Relaxed crystal structures

YbPtSi (Pnma), relaxed in r2SCAN:
{"group": "Pnma", "cell": {"a": 6.995, "b": 4.293, "c": 7.28}, "sites": [["Yb", "4c", 0.0047, 0.25, 0.1968], ["Pt", "4c", 0.3035, 0.25, 0.9107], ["Si", "4c", 0.1833, 0.25, 0.5855]]}

LaNiSi (Pnma), no spin, relaxed in r2SCAN:
{"group": "Pnma", "cell": {"a": 7.454, "b": 4.471, "c": 6.689}, "sites": [["La", "4c", 0.0288, 0.25, 0.176], ["Ni", "4c", 0.3396, 0.25, 0.9117], ["Si", "4c", 0.1748, 0.25, 0.6032]]}

AcPtSi (I41md), relaxed in r2SCAN:
{"group": "I4_1md", "cell": {"a": 4.392, "c": 14.804}, "sites": [["Ac", "4a", 0, 0, 0], ["Pt", "4a", 0, 0, 0.5873], ["Si", "4a", 0, 0, 0.4194]]}

CeNiSi (I41md), relaxed in r2SCAN:
{"group": "I4_1md", "cell": {"a": 4.038, "c": 13.892}, "sites": [["Ce", "4a", 0, 0, 0], ["Ni", "4a", 0, 0, 0.5879], ["Si", "4a", 0, 0, 0.4192]]}

CeNiSi (P63/mmc), relaxed in r2SCAN:
{"group": "P6_3/mmc", "cell": {"a": 4.082, "c": 7.737}, "sites": [["Ce", "2a", 0, 0, 0], ["Ni", "2c", "1/3", "2/3", 0.25], ["Si", "2d", "1/3", "2/3", 0.75]]}

CeNiGe (P63/mmc), no spin, relaxed in r2SCAN:
{"group": "P6_3/mmc", "cell": {"a": 4.168, "c": 7.642}, "sites": [["Ce", "2a", 0, 0, 0], ["Ni", "2c", "1/3", "2/3", 0.25], ["Ge", "2d", "1/3", "2/3", 0.75]]}

CeNiGe (I41md), relaxed in r2SCAN:
{"group": "I4_1md", "cell": {"a": 4.102, "c": 14.232}, "sites": [["Ce", "4a", 0, 0, 0], ["Ni", "4a", 0, 0, 0.5869], ["Ge", "4a", 0, 0, 0.4192]]}
